Relaxed point defects in BaMgO2 (P3121)

Each is one defect in a periodic cell, named by the atoms that it adds and removes. Nearby atoms may have rearranged, and its site needn't be the most stable one. Unless it was free, the lattice is the bulk crystal's, which may come from another functional.

One interstitial C atom (Ba18CMg18O36, charge +4), loosely relaxed in r2SCAN:
73
Lattice="8.852 5.1107 0 0 10.2214 0 0 0 13.5059" pbc="T T T"
C 1.641 1.484 0.171
O 6.693 5.831 0.187
O 0.627 5.916 0.301
O 2.89 11.358 0.382
Mg 7.602 7.312 0.964
O 0.867 1.888 1.122
Mg 1.651 7.265 1.202
Mg 4.597 12.581 1.186
O 3.431 7.295 2.041
O 6.288 12.423 2.049
Ba 7.803 10.259 2.283
O 3.391 3.24 2.391
Ba 5.238 5.18 2.378
O 6.545 7.842 2.53
O 0.455 7.928 2.597
Ba 2.002 9.91 2.573
Mg 1.853 2.986 3.431
Mg 4.761 8.009 3.406
Mg 7.591 13.1 3.447
O 0.685 4.274 4.177
O 3.921 9.543 4.232
O 6.761 4.374 4.345
Ba 2.009 6.7 4.536
O 1.718 1.428 4.581
Ba 4.917 12.025 4.556
Ba 7.835 6.855 4.687
O 4.702 6.612 4.775
O 7.5 11.661 4.79
Mg 2.599 10.188 5.59
Mg 8.391 10.175 5.621
Mg 5.472 5.097 5.693
O 1.723 8.681 6.414
O 4.515 3.641 6.531
O 7.628 8.68 6.589
Ba 1.891 3.273 6.73
Ba 7.867 13.557 6.727
Ba 4.912 8.444 6.779
O 0.874 5.718 6.962
O 3.744 10.947 6.972
O 6.727 5.79 7.062
Mg 1.722 7.251 7.797
Mg 4.63 12.412 7.871
Mg 7.574 7.272 7.97
O 6.356 12.429 8.743
O 3.386 7.326 8.771
Ba 2.052 10.195 8.822
O 0.449 2.141 8.905
Ba 7.892 10.28 8.933
Ba 4.957 5.113 8.973
O 0.481 8.045 9.138
O 3.413 2.804 9.346
O 6.315 8.083 9.291
Mg 1.675 3.133 9.99
Mg 7.631 13.237 10.042
Mg 4.577 8.033 10.144
O 6.785 4.503 10.906
O 3.721 9.588 11.018
O 0.874 4.386 11.143
Ba 1.788 6.923 11.107
Ba 5.065 11.925 11.108
Ba 7.697 6.98 11.204
O 7.681 11.78 11.415
O 4.507 6.549 11.551
Mg 5.552 5.061 12.298
Mg 2.424 9.994 12.292
O 1.248 1.402 12.447
Mg 8.342 10.236 12.394
O 4.819 3.447 13.113
O 1.737 8.636 13.329
O 7.378 8.809 13.251
Ba 2.358 4.178 13.411
Ba 4.812 8.207 13.494
Ba 7.819 13.506 13.496

One interstitial C atom (Ba18CMg18O36, atomic moments summing to 1.1 μB), loosely relaxed in r2SCAN:
73
Lattice="8.852 5.1107 0 0 10.2214 0 0 0 13.5059" pbc="T T T"
Ba 4.922 8.45 -0.001
O 3.818 10.902 0.222
O 0.864 5.786 0.269
O 6.743 5.789 0.286
Mg 1.747 7.313 1.079
Mg 7.631 7.291 1.126
Mg 4.702 12.375 1.124
O 6.452 12.386 1.941
O 0.515 2.21 1.999
O 3.461 7.325 1.99
Ba 2.138 10.248 2.217
Ba 8.012 10.212 2.247
Ba 4.952 5.077 2.252
O 0.528 8.142 2.404
O 3.499 2.811 2.55
O 6.42 8.033 2.509
Mg 7.655 13.222 3.276
Mg 1.757 2.925 3.392
Mg 4.701 8.034 3.387
O 6.694 4.407 4.188
O 0.955 4.48 4.22
O 3.76 9.498 4.257
Ba 7.869 6.737 4.401
Ba 1.971 6.977 4.404
Ba 5.061 11.876 4.55
O 7.824 11.865 4.633
O 4.624 6.573 4.738
O 1.647 1.485 4.753
Mg 8.594 10.387 5.544
Mg 5.473 5.058 5.608
Mg 2.502 10.215 5.624
C 7.428 8.722 6.383
O 4.67 3.517 6.469
O 1.711 8.658 6.504
O 6.838 9.903 6.523
Ba 1.999 3.31 6.738
Ba 4.669 8.337 6.796
Ba 7.826 13.508 6.762
O 6.726 5.69 7.018
O 3.691 10.901 7.027
O 0.856 5.729 7.067
Mg 7.583 7.133 7.948
Mg 1.688 7.243 7.905
Mg 4.657 12.342 7.885
O 0.481 2.147 8.747
O 3.396 7.225 8.823
O 6.366 12.441 8.79
Ba 5.011 5.039 9.026
Ba 2.049 10.186 9.016
Ba 7.905 10.222 9.061
O 3.427 2.893 9.251
O 6.388 7.943 9.273
O 0.468 8.007 9.253
Mg 1.701 2.907 10.124
Mg 4.664 8.002 10.149
Mg 7.609 13.153 10.145
O 0.835 4.388 11.017
O 6.746 4.428 11.022
O 3.834 9.545 10.964
Ba 1.953 6.844 11.246
Ba 7.865 6.875 11.29
Ba 4.916 12.001 11.253
O 1.692 1.487 11.512
O 4.636 6.606 11.549
O 7.602 11.717 11.517
Mg 2.574 10.203 12.347
Mg 5.496 5.105 12.408
Mg 8.455 10.216 12.395
O 1.725 8.692 13.182
O 4.631 3.602 13.27
O 7.603 8.707 13.252
Ba 1.969 3.325 13.491
Ba 7.89 13.574 13.478

One interstitial C atom (Ba18CMg18O36, charge -2), loosely relaxed in r2SCAN:
73
Lattice="8.852 5.1107 0 0 10.2214 0 0 0 13.5059" pbc="T T T"
Ba 1.977 3.364 0.015
Ba 7.886 13.53 0.018
Ba 4.918 8.436 0.055
O 6.803 5.732 0.257
O 0.828 5.793 0.297
O 3.823 10.901 0.258
Mg 7.656 7.25 1.104
Mg 1.73 7.302 1.136
Mg 4.712 12.38 1.155
O 0.534 2.273 1.989
O 3.447 7.334 2.032
O 6.457 12.354 1.99
Ba 4.991 5.137 2.295
Ba 2.1 10.269 2.264
O 6.34 7.947 2.361
O 0.511 8.172 2.426
Ba 7.95 10.12 2.393
O 3.523 2.845 2.549
Mg 7.657 13.231 3.322
Mg 1.79 2.951 3.398
Mg 4.76 8.073 3.475
O 6.684 4.413 4.217
O 1.019 4.526 4.198
O 3.66 9.493 4.243
Ba 7.845 6.873 4.51
Ba 1.96 7.004 4.507
Ba 5.095 11.795 4.59
O 7.854 11.925 4.714
O 1.693 1.525 4.752
O 4.616 6.551 4.75
O 6.797 9.115 5.065
Mg 5.47 5.056 5.632
Mg 8.52 10.316 5.551
Mg 2.501 10.248 5.652
O 4.668 3.511 6.48
C 7.413 8.869 6.466
O 1.617 8.802 6.588
Ba 1.922 3.365 6.727
Ba 4.85 8.433 6.763
Ba 7.842 13.54 6.784
O 0.967 5.847 6.98
O 3.727 10.913 7.041
O 6.678 5.662 7.091
Mg 7.557 7.229 7.859
Mg 1.716 7.324 7.916
Mg 4.65 12.373 7.898
O 0.457 2.186 8.788
O 6.362 12.381 8.809
O 3.392 7.275 8.87
Ba 7.939 10.164 8.91
Ba 4.984 5.093 9.028
Ba 2.054 10.23 9.013
O 3.436 2.893 9.284
O 0.476 8.032 9.301
O 6.395 7.879 9.373
Mg 1.706 2.924 10.143
Mg 4.661 8.006 10.192
Mg 7.6 13.12 10.153
O 0.877 4.41 11.048
O 6.709 4.394 11.008
O 3.821 9.553 10.993
Ba 1.935 6.851 11.25
Ba 7.871 6.836 11.257
Ba 4.91 11.99 11.267
O 1.715 1.504 11.539
O 4.604 6.596 11.603
O 7.589 11.716 11.552
Mg 5.505 5.089 12.416
Mg 2.576 10.209 12.383
Mg 8.443 10.199 12.402
O 1.728 8.688 13.215
O 7.61 8.659 13.216
O 4.654 3.582 13.278

One interstitial C atom (Ba18CMg18O36, charge -1, atomic moments summing to 0.6 μB), loosely relaxed in r2SCAN:
73
Lattice="8.852 5.1107 0 0 10.2214 0 0 0 13.5059" pbc="T T T"
Ba 4.927 8.454 0.015
O 3.816 10.9 0.216
O 0.867 5.793 0.255
O 6.737 5.782 0.305
Mg 1.755 7.312 1.087
Mg 7.63 7.289 1.133
Mg 4.716 12.364 1.12
O 6.473 12.386 1.923
O 0.524 2.235 1.983
O 3.473 7.33 1.992
Ba 2.132 10.267 2.238
Ba 4.951 5.067 2.292
Ba 8.054 10.204 2.275
O 0.54 8.161 2.395
O 3.525 2.784 2.546
O 6.413 8.047 2.498
Mg 7.672 13.218 3.27
Mg 1.781 2.927 3.381
Mg 4.705 8.025 3.407
O 6.694 4.369 4.213
O 1.069 4.537 4.157
O 3.75 9.492 4.264
Ba 7.844 6.803 4.469
Ba 1.969 6.975 4.454
Ba 5.089 11.825 4.58
O 7.862 11.823 4.576
O 1.637 1.483 4.728
O 4.653 6.557 4.742
Mg 8.568 10.305 5.53
Mg 5.49 5.045 5.636
Mg 2.486 10.223 5.626
C 7.433 8.738 6.321
O 4.67 3.497 6.469
O 1.659 8.703 6.525
O 6.797 9.988 6.57
Ba 1.955 3.315 6.715
Ba 4.766 8.414 6.809
Ba 7.819 13.423 6.753
O 0.897 5.761 7.015
O 3.634 10.935 7.038
O 6.751 5.599 7.074
Mg 7.545 7.168 7.882
Mg 1.701 7.259 7.894
Mg 4.635 12.345 7.895
O 0.449 2.161 8.749
O 3.394 7.237 8.833
O 6.335 12.438 8.825
Ba 5.014 5.054 9.016
Ba 2 10.197 8.995
Ba 7.915 10.202 8.985
O 3.418 2.908 9.264
O 6.378 7.93 9.295
O 0.463 7.979 9.263
Mg 1.686 2.912 10.112
Mg 7.603 13.146 10.149
Mg 4.654 8.003 10.156
O 0.835 4.387 11.025
O 6.74 4.421 11.035
O 3.822 9.553 10.954
Ba 1.951 6.832 11.231
Ba 4.903 11.993 11.248
Ba 7.849 6.872 11.26
O 1.683 1.488 11.505
O 7.592 11.715 11.524
O 4.634 6.609 11.566
Mg 2.571 10.204 12.34
Mg 5.495 5.105 12.423
Mg 8.445 10.211 12.392
O 1.739 8.684 13.177
O 7.6 8.692 13.239
O 4.626 3.595 13.267
Ba 1.966 3.324 13.488
Ba 7.901 13.581 13.481

One interstitial C atom (Ba18CMg18O36, charge +1, atomic moments summing to 0.6 μB), loosely relaxed in r2SCAN:
73
Lattice="8.852 5.1107 0 0 10.2214 0 0 0 13.5059" pbc="T T T"
Ba 1.987 3.346 0.003
Ba 4.92 8.453 0.007
O 3.826 10.902 0.22
O 0.852 5.796 0.293
O 6.755 5.795 0.262
Mg 1.732 7.326 1.093
Mg 7.634 7.288 1.124
Mg 4.71 12.368 1.13
O 0.511 2.206 2.021
O 3.452 7.358 2.007
O 6.447 12.365 1.976
Ba 4.946 5.113 2.218
Ba 2.151 10.259 2.195
Ba 7.991 10.21 2.251
O 0.516 8.147 2.437
O 3.497 2.834 2.538
O 6.435 8.009 2.515
Mg 7.641 13.217 3.304
Mg 1.768 2.934 3.399
Mg 4.723 8.063 3.391
O 6.67 4.428 4.169
O 0.978 4.496 4.228
O 3.753 9.512 4.249
Ba 7.901 6.658 4.314
Ba 2.004 7.023 4.375
Ba 5.006 11.924 4.521
O 7.754 11.923 4.741
O 1.668 1.508 4.784
O 4.619 6.62 4.753
Mg 8.669 10.468 5.486
Mg 5.461 5.095 5.59
Mg 2.529 10.222 5.635
O 6.942 9.316 5.651
O 4.69 3.567 6.504
O 1.75 8.643 6.518
C 7.551 8.619 6.462
Ba 2.021 3.322 6.772
Ba 4.635 8.31 6.83
Ba 7.834 13.588 6.787
O 6.721 5.831 6.945
O 3.774 10.88 7.024
O 0.713 5.697 7.141
Mg 1.642 7.226 7.921
Mg 4.674 12.358 7.891
Mg 7.58 7.103 8.066
O 0.486 2.175 8.765
O 3.366 7.205 8.826
O 6.395 12.403 8.769
Ba 4.965 5.048 9.039
Ba 2.062 10.211 9.035
Ba 7.897 10.205 9.158
O 3.435 2.888 9.258
O 6.365 7.953 9.312
O 0.464 8.057 9.258
Mg 1.708 2.923 10.141
Mg 7.606 13.162 10.145
Mg 4.634 7.986 10.174
O 0.82 4.399 11.027
O 6.718 4.431 10.995
O 3.805 9.536 10.971
Ba 1.932 6.857 11.273
Ba 7.886 6.854 11.345
Ba 4.9 11.994 11.281
O 1.697 1.508 11.525
O 7.605 11.711 11.506
O 4.602 6.596 11.566
Mg 5.487 5.1 12.4
Mg 2.561 10.214 12.359
Mg 8.458 10.224 12.423
O 1.706 8.713 13.206
O 4.653 3.595 13.282
O 7.605 8.716 13.274
Ba 7.874 13.574 13.501

One interstitial C atom (Ba18CMg18O36, charge +3, atomic moments summing to 0.3 μB), loosely relaxed in r2SCAN:
73
Lattice="8.852 5.1107 0 0 10.2214 0 0 0 13.5059" pbc="T T T"
Ba 4.763 8.167 0.031
Ba 2.335 4.082 0.156
O 6.517 5.861 0.229
O 0.59 5.93 0.42
O 0.642 1.845 1.016
Mg 7.499 7.301 0.985
Mg 4.793 12.433 1.143
Mg 1.679 7.284 1.265
O 6.477 12.688 2.049
O 3.454 7.173 2.101
Ba 7.687 10.295 2.28
O 3.458 2.942 2.411
Ba 5.231 5.075 2.404
Ba 2.314 10.115 2.391
O 6.561 7.832 2.599
O 0.62 8.208 2.621
Mg 4.775 7.959 3.425
Mg 1.926 3.001 3.503
Mg 7.742 13.234 3.452
O 0.766 4.337 4.144
O 3.94 9.504 4.27
O 6.799 4.403 4.416
Ba 2.011 6.803 4.529
O 1.737 1.442 4.601
Ba 5.023 12.006 4.564
Ba 7.881 6.834 4.666
O 7.634 11.72 4.747
O 4.686 6.6 4.826
Mg 2.599 10.193 5.57
Mg 8.449 10.19 5.595
Mg 5.493 5.114 5.729
O 4.565 3.617 6.534
O 1.715 8.719 6.46
O 7.65 8.697 6.537
Ba 1.938 3.317 6.755
Ba 4.92 8.466 6.758
Ba 7.874 13.566 6.754
O 0.882 5.732 6.977
O 3.743 10.956 6.969
O 6.758 5.798 7.1
Mg 1.724 7.261 7.813
Mg 7.576 7.325 7.946
Mg 4.642 12.396 7.894
O 3.406 7.275 8.722
Ba 1.992 10.23 8.795
O 6.375 12.423 8.754
O 0.434 2.231 8.91
Ba 7.917 10.306 8.934
Ba 4.98 5.106 8.987
O 0.499 8.03 9.182
O 6.29 8.182 9.218
O 3.413 2.821 9.34
Mg 1.69 3.157 10.018
Mg 4.549 8.077 10.074
Mg 7.641 13.224 10.08
O 6.765 4.483 10.936
O 3.631 9.628 10.869
Ba 1.846 6.84 11.136
Ba 7.578 7.059 11.188
Ba 5.06 11.907 11.176
O 0.924 4.298 11.296
O 4.575 6.584 11.44
O 7.727 11.755 11.427
Mg 2.391 9.947 12.232
Mg 5.491 5.056 12.3
O 0.622 0.704 12.55
Mg 8.361 10.237 12.475
O 4.767 3.457 13.131
O 1.989 8.494 13.302
O 7.362 8.797 13.264
O 2.534 11.617 13.383
C 1.233 1.345 13.484
Ba 7.92 13.641 13.465

One interstitial Ni atom (Ba18Mg18NiO36, charge +2, atomic moments summing to 1.9 μB), relaxed in r2SCAN:
73
Lattice="8.852 5.1107 0 0 10.2214 0 0 0 13.5059" pbc="T T T"
Ni 0.371 0.64 0.002
Ba 4.931 8.54 -0.001
Ba 7.676 13.296 0
O 7.22 5.777 0.12
O 0.784 5.987 0.186
O 3.891 10.937 0.222
Mg 1.645 7.423 1.147
Mg 7.612 7.418 1.109
Mg 4.641 12.435 1.165
O 0.6 1.951 1.61
O 3.426 7.437 1.925
O 6.333 12.432 2.089
Ba 5.048 5.123 2.306
Ba 7.877 10.295 2.275
Ba 2.228 10.156 2.381
O 3.399 2.996 2.483
O 6.411 7.953 2.51
O 0.469 8.024 2.574
Mg 1.656 2.853 3.285
Mg 4.672 8.028 3.385
Mg 7.596 13.17 3.436
O 0.689 4.3 4.118
O 6.644 4.384 4.306
O 3.882 9.529 4.31
Ba 1.918 6.791 4.509
Ba 7.802 6.813 4.563
Ba 4.886 12.036 4.567
O 1.645 1.424 4.653
O 4.59 6.57 4.713
O 7.559 11.704 4.775
Mg 2.524 10.182 5.614
Mg 8.404 10.161 5.585
Mg 5.398 5.092 5.677
O 1.682 8.665 6.472
O 7.604 8.655 6.49
O 4.522 3.613 6.579
Ba 1.876 3.248 6.754
Ba 4.879 8.45 6.753
Ba 7.829 13.557 6.751
O 0.867 5.721 6.926
O 6.662 5.788 7.034
O 3.693 10.912 7.016
Mg 1.709 7.221 7.829
Mg 7.554 7.277 7.892
Mg 4.596 12.359 7.921
O 6.354 12.401 8.729
O 3.392 7.264 8.792
O 0.408 2.139 8.853
Ba 1.996 10.168 8.942
Ba 7.978 10.254 8.938
Ba 4.916 5.061 8.997
O 0.474 7.948 9.201
O 6.311 8.127 9.196
O 3.378 2.749 9.387
Mg 4.616 8.061 10.12
Mg 7.606 13.163 10.069
Mg 1.642 2.861 10.221
O 6.711 4.416 10.931
O 0.893 4.442 11.024
O 3.68 9.529 10.995
Ba 7.678 7.007 11.127
Ba 1.91 6.93 11.199
Ba 4.971 11.97 11.231
O 7.596 11.7 11.416
O 4.723 6.686 11.581
O 1.385 1.495 11.894
Mg 8.446 10.238 12.341
Mg 5.604 5.137 12.358
Mg 2.617 10.303 12.395
O 4.793 3.674 13.32
O 7.525 8.841 13.284
O 1.393 9.14 13.383
Ba 2.071 3.587 13.504

One interstitial Ni atom (Ba18Mg18NiO36, charge +4, atomic moments summing to 1.9 μB), relaxed in r2SCAN:
73
Lattice="8.852 5.1107 0 0 10.2214 0 0 0 13.5059" pbc="T T T"
Ni 0.422 0.733 0
Ba 2.127 3.686 0.001
Ba 4.942 8.559 -0.001
Ba 7.672 13.291 0.001
O 7.365 5.755 0.072
O 0.782 6.022 0.176
O 3.884 10.942 0.218
Mg 7.614 7.428 1.101
Mg 1.631 7.423 1.179
Mg 4.642 12.435 1.163
O 0.635 1.891 1.52
O 3.423 7.468 1.914
O 6.325 12.435 2.103
Ba 5.048 5.112 2.316
Ba 7.846 10.302 2.265
Ba 2.268 10.134 2.406
O 3.394 3.01 2.468
O 6.423 7.905 2.504
O 0.475 8.029 2.599
Mg 1.682 2.855 3.3
Mg 4.684 8.02 3.379
Mg 7.598 13.172 3.437
O 0.664 4.274 4.098
O 6.631 4.365 4.331
O 3.91 9.518 4.33
Ba 1.921 6.774 4.493
O 1.644 1.41 4.633
Ba 7.8 6.792 4.563
Ba 4.898 12.033 4.561
O 4.584 6.558 4.7
O 7.561 11.702 4.777
Mg 8.394 10.148 5.562
Mg 2.52 10.177 5.598
Mg 5.373 5.089 5.674
O 1.72 8.647 6.484
O 7.653 8.632 6.503
O 4.537 3.6 6.607
Ba 1.859 3.221 6.753
Ba 4.867 8.432 6.752
Ba 7.819 13.546 6.752
O 0.846 5.73 6.899
O 6.627 5.815 7.021
O 3.649 10.941 7.004
Mg 1.718 7.198 7.831
Mg 7.552 7.271 7.908
Mg 4.59 12.343 7.942
O 6.352 12.401 8.728
O 3.385 7.253 8.804
O 0.398 2.13 8.874
Ba 1.981 10.152 8.941
Ba 7.97 10.26 8.945
Ba 4.902 5.052 9.012
O 0.462 7.924 9.175
O 6.286 8.146 9.175
O 3.368 2.712 9.407
Mg 4.601 8.068 10.126
Mg 7.606 13.167 10.069
Mg 1.631 2.884 10.208
O 6.714 4.426 10.907
O 0.91 4.445 11.038
O 3.633 9.515 11.003
Ba 7.639 7.033 11.1
Ba 1.901 6.928 11.19
Ba 4.996 11.948 11.241
O 7.605 11.696 11.403
O 4.753 6.698 11.589
O 1.319 1.497 11.984
Mg 5.611 5.125 12.327
Mg 8.446 10.238 12.342
Mg 2.624 10.31 12.405
O 4.822 3.689 13.33
O 7.534 8.835 13.287
O 1.299 9.258 13.434

One interstitial Ni atom (Ba18Mg18NiO36, charge +1, atomic moments summing to 1 μB), relaxed in r2SCAN:
73
Lattice="8.852 5.1107 0 0 10.2214 0 0 0 13.5059" pbc="T T T"
Ni 0.867 1.487 0.004
Ba 2.277 3.931 0.004
Ba 4.809 8.316 0.004
Ba 7.874 13.625 0.004
O 6.642 5.868 0.234
O 0.693 5.911 0.326
O 3.977 10.811 0.251
Mg 7.514 7.37 1.075
Mg 4.701 12.386 1.099
Mg 1.669 7.325 1.193
O 0.543 2.087 1.699
O 6.394 12.532 2.034
O 3.418 7.229 2.05
Ba 7.797 10.272 2.249
Ba 5.129 5.085 2.32
Ba 2.229 10.152 2.29
O 3.42 2.964 2.41
O 6.422 7.95 2.577
O 0.515 8.108 2.579
Mg 1.681 2.892 3.258
Mg 4.677 7.99 3.419
Mg 7.637 13.176 3.431
O 0.722 4.327 4.134
O 6.707 4.392 4.343
O 3.875 9.537 4.265
Ba 1.946 6.787 4.496
Ba 4.878 12.052 4.526
O 1.691 1.466 4.633
Ba 7.845 6.832 4.566
O 4.628 6.598 4.807
O 7.55 11.697 4.76
Mg 2.531 10.196 5.578
Mg 8.417 10.172 5.587
Mg 5.448 5.105 5.709
O 1.666 8.696 6.439
O 7.632 8.663 6.518
O 4.557 3.606 6.565
Ba 1.895 3.27 6.756
Ba 4.906 8.484 6.757
Ba 7.832 13.553 6.756
O 0.856 5.743 6.948
O 3.697 10.935 6.995
O 6.711 5.785 7.074
Mg 1.708 7.264 7.805
Mg 7.576 7.284 7.935
Mg 4.612 12.37 7.926
O 3.411 7.3 8.707
O 6.366 12.382 8.753
O 0.436 2.191 8.88
Ba 2.005 10.204 8.947
Ba 4.917 5.073 9.017
Ba 8.009 10.245 8.987
O 0.462 7.997 9.17
O 6.334 8.118 9.249
O 3.398 2.783 9.38
Mg 4.593 8.038 10.095
Mg 7.604 13.195 10.083
Mg 1.676 2.895 10.255
O 6.777 4.493 10.936
O 3.686 9.53 10.937
O 0.87 4.437 11.104
Ba 1.85 6.978 11.194
Ba 7.688 7 11.224
Ba 5.009 11.882 11.264
O 4.563 6.568 11.464
O 7.668 11.796 11.481
O 1.548 1.507 11.815
Mg 5.521 5.102 12.321
Mg 2.638 10.185 12.439
Mg 8.388 10.257 12.416
O 4.786 3.549 13.189
O 1.773 8.68 13.281
O 7.386 8.843 13.264

One interstitial Ni atom (Ba18Mg18NiO36, charge +3, atomic moments summing to 2.8 μB), relaxed in r2SCAN:
73
Lattice="8.852 5.1107 0 0 10.2214 0 0 0 13.5059" pbc="T T T"
O 0.881 5.828 0.219
O 6.539 6.077 0.258
O 4.228 10.638 0.397
Mg 1.666 7.335 1.125
Mg 7.422 7.589 1.124
Ni 5.927 10.18 1.121
Mg 4.63 12.427 1.124
O 6.379 11.88 1.851
O 0.317 2.484 1.995
O 3.363 7.259 2.033
Ba 4.851 5.106 2.295
O 6.153 8.705 2.312
Ba 1.957 10.243 2.298
O 3.403 2.806 2.47
O 0.411 8.007 2.472
Ba 8.515 10.281 2.459
Mg 4.563 8.153 3.322
Mg 1.718 2.898 3.433
Mg 7.58 13.052 3.384
O 6.585 4.302 4.087
O 3.604 9.526 4.222
O 1.061 4.428 4.42
Ba 7.79 6.855 4.549
O 4.799 6.682 4.624
Ba 2.025 6.955 4.621
Ba 4.898 11.882 4.573
O 1.548 1.439 4.718
O 7.638 11.656 4.742
Mg 5.471 5.076 5.565
Mg 2.447 10.225 5.647
Mg 8.495 10.196 5.704
O 4.629 3.587 6.473
O 1.625 8.719 6.51
O 7.629 8.66 6.498
Ba 4.929 8.479 6.739
Ba 1.943 3.317 6.813
Ba 7.83 13.534 6.773
O 6.773 5.771 6.901
O 3.764 10.922 6.965
O 0.808 5.775 7.108
Mg 7.631 7.228 7.877
Mg 1.691 7.297 7.877
Mg 4.645 12.399 7.879
O 3.45 7.299 8.645
O 6.364 12.421 8.79
O 0.468 2.131 8.856
Ba 5.012 5.088 8.943
Ba 2.074 10.208 8.98
Ba 7.904 10.193 9.015
O 0.49 8.062 9.243
O 3.433 2.895 9.286
O 6.39 7.95 9.252
Mg 4.629 7.965 10.049
Mg 7.626 13.217 10.108
Mg 1.721 2.91 10.193
O 6.836 4.493 11.037
O 3.792 9.437 11.011
O 0.669 4.298 11.131
Ba 1.822 6.836 11.134
Ba 7.87 6.912 11.206
Ba 4.972 11.918 11.187
O 4.492 6.407 11.333
O 7.657 11.865 11.532
O 1.83 1.558 11.672
Mg 5.485 5.071 12.322
Mg 2.611 10.182 12.368
Mg 8.364 10.347 12.433
O 4.722 3.564 13.281
Ba 4.543 7.987 13.294
O 1.719 8.754 13.279
O 7.088 9.243 13.435
Ba 2.008 3.467 13.461
Ba 7.861 13.654 13.458

One interstitial Ni atom (Ba36Mg36NiO72), relaxed in r2SCAN:
145
Lattice="11.8026 0 -6.7529 -5.9013 10.2214 -6.7529 5.9013 10.2214 6.7529" pbc="T T T"
Ba 2.038 10.2 -11.255
O 6.407 8.001 -10.994
Mg 7.586 13.113 -10.25
Mg 4.662 8.051 -10.145
O 6.66 14.577 -9.357
O 3.781 9.536 -9.267
Ba 7.845 6.825 -8.992
Ba 4.883 11.97 -9.024
O 7.575 11.693 -8.859
O 4.591 6.62 -8.762
O 1.702 11.734 -8.739
Mg 5.414 5.116 -7.863
Mg 2.535 10.21 -7.881
Mg 8.418 10.211 -7.916
Mg 5.475 15.306 -7.92
Mg -3.308 10.165 -7.804
O 10.288 3.725 -7.015
O 1.703 8.684 -7.027
O 7.572 8.7 -7.031
O 4.647 13.799 -7.024
O 10.478 13.832 -7.037
Ba 7.727 3.303 -6.762
Ba 4.878 8.438 -6.755
Ba 10.772 8.467 -6.762
Ba 7.816 13.511 -6.804
Ba 10.86 18.799 -6.767
Ba -0.994 8.352 -6.745
Ba 1.955 13.553 -6.748
O 6.662 5.814 -6.486
O -1.914 10.783 -6.501
O 3.768 10.9 -6.49
O 9.622 10.939 -6.519
O 6.758 15.98 -6.547
Mg 10.473 2.207 -5.716
Mg 7.613 17.496 -5.669
Mg 1.719 7.273 -5.641
Mg 7.58 7.291 -5.625
Mg -1.203 12.359 -5.642
Mg 4.656 12.389 -5.629
Mg 10.527 12.416 -5.648
O 12.305 2.121 -4.969
O 6.388 12.399 -4.767
O 12.26 12.435 -4.794
O 3.43 17.524 -4.777
O 9.348 17.584 -4.803
O 6.349 2.18 -4.715
O -2.461 7.258 -4.722
O 3.432 7.282 -4.748
O 9.316 7.36 -4.749
O 0.502 12.439 -4.722
Ba -0.876 5.098 -4.473
Ba 4.976 5.084 -4.474
Ba 10.789 5.129 -4.52
Ba -3.778 10.147 -4.526
Ba 2.033 10.227 -4.514
Ba 7.954 10.218 -4.512
Ba -0.794 15.329 -4.48
Ba 5.02 15.333 -4.529
Ba 10.858 15.348 -4.517
O 0.487 8.015 -4.267
O -2.456 13.184 -4.318
O 6.375 18.207 -4.277
O 3.39 2.84 -4.151
O 9.357 2.884 -4.227
O 6.372 8.031 -4.232
O 12.297 8.097 -4.194
O 3.452 13.138 -4.239
O 9.325 13.134 -4.247
Mg 7.62 2.93 -3.378
Mg -1.24 8.039 -3.379
Mg 4.64 8.02 -3.365
Mg 10.56 8.07 -3.364
Mg 7.596 13.149 -3.384
Mg 1.729 13.155 -3.353
Mg 13.451 13.177 -3.401
Mg 4.645 18.253 -3.397
Mg 1.667 2.896 -3.253
O 6.791 4.472 -2.553
O -2.073 9.541 -2.494
O 3.744 9.507 -2.501
O 9.651 9.539 -2.486
O 0.829 14.638 -2.482
O 6.726 14.643 -2.524
O 12.546 14.626 -2.492
O 3.749 19.752 -2.545
O 0.858 4.451 -2.423
Ba 13.749 6.837 -2.261
Ba 7.862 6.919 -2.251
Ba 1.886 6.961 -2.259
Ba -1.012 12.011 -2.268
Ba 1.951 17.079 -2.263
Ba 7.839 17.095 -2.278
Ba 4.949 1.693 -2.228
Ba 4.898 11.969 -2.249
Ba 10.748 12.005 -2.246
O 13.429 11.717 -2.056
O -1.259 6.634 -2.006
O 4.58 6.577 -1.975
O 10.528 6.615 -2.006
O 1.683 11.736 -1.98
O 7.57 11.743 -1.981
O 4.631 16.811 -2.029
O -1.253 16.867 -1.974
O 1.588 1.471 -1.805
Mg 5.557 5.113 -1.154
Mg 14.242 10.195 -1.16
Mg -0.479 5.119 -1.096
Mg 2.529 10.234 -1.111
Mg 8.405 10.23 -1.109
Mg -0.433 15.342 -1.106
Mg 5.482 15.311 -1.143
O 4.813 3.554 -0.282
O 13.416 8.678 -0.305
O 4.672 13.794 -0.252
O 1.806 18.798 -0.264
O 1.661 8.749 -0.234
O 7.538 8.734 -0.244
O 10.484 13.825 -0.199
Ni 0.937 1.609 -0.01
Ba 2.27 3.905 0.011
Ba 4.863 8.426 0.01
Ba 10.782 8.455 -0.005
Ba 7.804 13.539 0.043
Ba 1.954 13.575 0.004
O 6.764 5.802 0.241
O 15.38 10.955 0.244
O 0.687 5.924 0.297
O 3.793 10.898 0.268
O 9.632 10.905 0.29
O 0.816 15.962 0.294
O 6.717 16.009 0.252
Mg 7.604 7.299 1.117
Mg 1.718 17.438 1.145
Mg 1.663 7.353 1.162
Mg 4.643 12.397 1.15
Mg 10.51 12.379 1.18
O 3.417 7.232 1.987
O 6.342 12.42 2.101
Ba 2.02 10.264 2.249
Ba 7.911 10.21 2.274
O 6.359 7.998 2.495
O 3.383 13.182 2.478
Mg 4.628 8.033 3.372
O 3.737 9.53 4.232
Ba 4.768 12.022 4.521
